Relaxed surfaces of SrPa2O6 (P-31m)

Miller indices refer to the conventional cell with roughly a = 6.0 Å, c = 4.6 Å. A slab's termination, or an adsorbate's site, needn't be the most stable one. Unless it was free, the lattice is the bulk crystal's, which may come from another functional.

A (0001) slab (36 O, 12 Pa and 6 Sr atoms), relaxed in r2SCAN:
54
Lattice="6.016 0 0 0 10.42 0 0 0 30.1604" pbc="T T F"
Sr 0.009 0 8.936
O 2.396 0 8.975
O 4.832 2.057 9.022
O 4.832 8.363 9.022
O 1.79 3.104 9.078
O 5.378 5.21 9.148
O 1.79 7.316 9.078
Pa 3.005 1.764 10.137
Pa 3.005 8.656 10.137
Pa 0.002 3.497 10.17
Pa 0.002 6.923 10.17
O 4.07 0 11.006
O 0.981 1.661 11.059
O 0.981 8.759 11.059
O 4.078 3.316 11.231
O 4.078 7.104 11.231
O 0.856 5.21 11.268
Sr 3.03 5.21 12.58
Sr 5.999 0 12.713
O 2.237 0 13.994
O 4.91 1.918 14.026
O 1.896 3.284 14.01
O 5.205 5.21 14.043
O 1.896 7.136 14.01
O 4.91 8.502 14.026
Pa 3.009 1.737 15.081
Pa 6.015 3.473 15.079
Pa 6.015 6.947 15.079
Pa 3.009 8.683 15.081
O 3.819 0 16.117
O 4.114 3.292 16.134
O 4.114 7.128 16.134
O 1.112 1.926 16.151
O 0.771 5.21 16.166
O 1.112 8.494 16.151
Sr 3.025 5.21 17.447
Sr 5.994 0 17.58
O 2.152 0 18.892
O 4.946 1.894 18.93
O 4.946 8.526 18.93
O 2.027 3.549 19.101
O 2.027 6.871 19.101
O 4.954 5.21 19.154
Pa 3.006 1.713 19.99
Pa 0.003 3.446 20.023
Pa 0.003 6.974 20.023
Pa 3.006 8.707 19.99
O 3.646 0 21.012
O 1.218 2.106 21.083
O 4.192 3.153 21.139
O 4.192 7.267 21.139
O 1.218 8.314 21.083
O 0.612 5.21 21.186
Sr 2.999 5.21 21.224

A (0001) slab (18 O, 6 Pa and 3 Sr atoms), relaxed in r2SCAN with the first 9 atoms held:
27
Lattice="6.016 0 0 -3.008 5.21 0 0 0 28.7692" pbc="T T F"
Sr 0 0 12.637
O 2.201 0 14.028
O -1.101 1.906 14.028
O 1.907 3.304 14.028
Pa 3.008 1.737 15.08
Pa 0 3.473 15.08
O 3.815 0 16.132
O 1.101 1.906 16.132
O -1.907 3.304 16.132
O 2.405 0 8.829
O -1.202 2.083 8.829
O 1.806 3.127 8.829
Sr 0 0 8.879
Pa 3.008 1.737 10.025
Pa 0 3.473 10.025
O 4.128 0 10.834
O 0.944 1.635 10.834
O -2.064 3.575 10.834
Sr 0 0 17.807
O 2.22 0 18.892
O -1.11 1.923 18.892
O 1.898 3.287 18.892
Pa 3.008 1.737 20.048
Pa 0 3.473 20.048
O 3.725 0 21.024
O 1.146 1.984 21.024
O -1.862 3.226 21.024
